Relaxed structures from a DFT study of these cases:
- bulk wurtzite Al0.67Sc0.33N; ordered alloy with zigzag chains of the rarer cation, stress-free
- bulk rock-salt TiN; stress-free
- a shorted capacitor of wurtzite Al0.67Sc0.33N (0001) between Ti-ended TiN(111) electrodes; 12 cation planes thick, ordered alloy with zigzag chains of the rarer cation, rock-salt TiN strained to fit the film, abrupt single-domain model

They can include metastable forms, forms that only their symmetry keeps from distorting, and reference structures, such as a clean host or a free molecule. Many lattices were held, and may come from another functional. Learned potentials proposed many of the starting structures, and made any amorphous part.

A periodic stack of film and electrode (24 Al, 48 N, 12 Sc and 16 Ti atoms), relaxed in r2SCAN+rVV10 with its third lattice vector free:
100
Lattice="5.6364 0 0 -2.8182 4.9051 0 0.1919 0.0156 39.9038" pbc="T T T"
N 2.95 1.843 1.747
N 0.133 3.067 1.75
N 5.484 0.001 2.075
Sc 1.971 0.002 2.241
Al -0.94 1.693 2.44
Al 1.879 3.215 2.441
N 4.612 1.8 4.296
N 1.794 3.105 4.297
N -0.761 4.905 4.418
Sc 2.782 4.905 4.766
Al 2.838 1.669 4.908
Al 0.02 3.236 4.907
N 2.909 1.772 6.78
N 0.09 3.129 6.78
N 2.685 4.903 6.934
Sc -0.875 4.903 7.323
Al 4.693 1.673 7.382
Al 1.875 3.228 7.382
N 4.618 1.775 9.262
N 1.8 3.124 9.262
N -0.791 4.901 9.465
Sc 2.756 4.902 9.814
Al 2.84 1.681 9.881
Al 0.022 3.217 9.881
N 2.919 1.78 11.758
N 0.101 3.116 11.758
N 2.682 4.901 11.956
Sc -0.86 4.901 12.292
Al 4.695 1.679 12.38
Al 1.876 3.217 12.38
N 4.617 1.78 14.254
N 1.799 3.116 14.254
N -0.782 4.901 14.439
Sc 2.762 4.901 14.782
Al 2.841 1.677 14.871
Al 0.023 3.22 14.872
N 2.915 1.778 16.746
N 0.097 3.118 16.747
N 2.68 4.9 16.925
Sc -0.868 4.9 17.276
Al 4.693 1.674 17.359
Al 1.875 3.221 17.359
N 4.619 1.774 19.235
N 1.8 3.122 19.235
N -0.789 4.901 19.418
Al 2.839 1.676 19.845
Al 0.02 3.22 19.845
Sc 2.762 4.9 19.78
N 2.915 1.776 21.718
N 0.097 3.122 21.718
N 2.687 4.902 21.932
Al 4.69 1.687 22.339
Al 1.872 3.212 22.339
Sc -0.854 4.902 22.272
N 4.608 1.796 24.209
N 1.79 3.106 24.209
N -0.77 4.903 24.425
Sc 2.753 4.904 24.705
Al 2.842 1.686 24.843
Al 0.024 3.215 24.845
N 2.918 1.809 26.726
N 0.1 3.096 26.728
N 2.621 4.907 26.796
Al 4.696 1.65 27.322
Al 1.88 3.256 27.319
Sc -0.909 4.906 27.263
Ti 1.97 4.901 29.82
Ti 3.321 2.433 29.865
Ti 0.514 2.478 29.865
Ti -0.881 4.905 30.035
N 0.513 0.835 31.092
N 3.367 0.819 31.093
N -0.896 3.256 31.098
N 1.931 3.277 31.085
Ti 1.934 1.646 32.335
Ti 4.752 1.64 32.329
Ti 0.531 4.09 32.333
Ti 3.336 4.093 32.335
N 0.523 2.459 33.629
N 3.339 2.457 33.633
N -0.887 4.912 33.615
N 1.932 4.91 33.634
Ti 0.527 0.82 34.92
Ti 3.331 0.812 34.919
Ti -0.887 3.284 34.917
Ti 1.924 3.272 34.914
N 4.738 1.642 36.126
N 3.338 4.123 36.143
N 1.946 1.634 36.169
N 0.507 4.083 36.163
Ti 0.512 2.434 37.333
Ti 3.351 2.523 37.338
Ti 1.918 4.918 37.323
Ti -0.878 4.911 37.409
N 4.728 1.801 38.987
N 1.902 3.133 38.961
N 2.159 0.016 39.62
Sc 5.727 0.016 39.823
Al 2.976 1.68 39.804
Al 0.152 3.253 39.809
